Relaxed crystal structures

SrAsBr (P21/m), relaxed in r2SCAN+rVV10:
{"group": "P2_1/m", "cell": {"a": 4.247, "b": 4.023, "c": 9.43, "beta": 91.88}, "sites": [["Sr", "2e", 0.2291, 0.25, 0.2599], ["As", "2e", 0.6912, 0.25, 0.0059], ["Br", "2e", 0.7408, 0.75, 0.3803]]}

SrAsBr (P21/m), relaxed in r2SCAN+rVV10:
{"group": "P2_1/m", "cell": {"a": 5.945, "b": 5.904, "c": 9.336, "beta": 91.25}, "sites": [["As", "4f", 0.7934, 0.0367, -0.004], ["Sr", "2e", 0.9868, 0.75, 0.2728], ["Sr", "2e", 0.4896, 0.25, 0.2478], ["Br", "2e", 0.9956, 0.25, 0.3788], ["Br", "2e", 0.4945, 0.75, 0.3784]]}

SrAsBr (P4mm), relaxed in r2SCAN+rVV10:
{"group": "P4mm", "cell": {"a": 5.955, "c": 9.281}, "sites": [["Sr", "1a", 0, 0, 0], ["Sr", "1b", 0.5, 0.5, 0.0442], ["Sr", "2c", 0.5, 0, 0.5009], ["As", "4d", 0.2884, 0.2884, 0.764], ["Br", "1a", 0, 0, 0.3862], ["Br", "1b", 0.5, 0.5, 0.3864], ["Br", "2c", 0.5, 0, 0.1419]]}

SrAs (P63/mmc), relaxed in r2SCAN+rVV10:
{"group": "P6_3/mmc", "cell": {"a": 4.867, "c": 11.901}, "sites": [["Sr", "2a", 0, 0, 0], ["Sr", "2c", "1/3", "2/3", 0.25], ["As", "4f", "1/3", "2/3", 0.6409]]}

SrPtAs2 (Cmcm), relaxed in r2SCAN+rVV10:
{"group": "Cmcm", "cell": {"a": 3.967, "b": 10.297, "c": 9.034}, "sites": [["Pt", "4a", 0, 0, 0], ["As", "8f", 0, 0.6061, 0.1104], ["Sr", "4c", 0, 0.3157, 0.25]]}

Sr2ZnAs2 (Pmmn), relaxed in r2SCAN+rVV10:
{"group": "Pmmn", "origin": 2, "cell": {"a": 4.29, "b": 8.035, "c": 7.755}, "sites": [["Sr", "4e", 0.25, 0.0076, 0.2766], ["Zn", "2a", 0.25, 0.25, 0.9106], ["As", "2a", 0.25, 0.25, 0.5991], ["As", "2b", 0.25, 0.75, 0.9241]]}
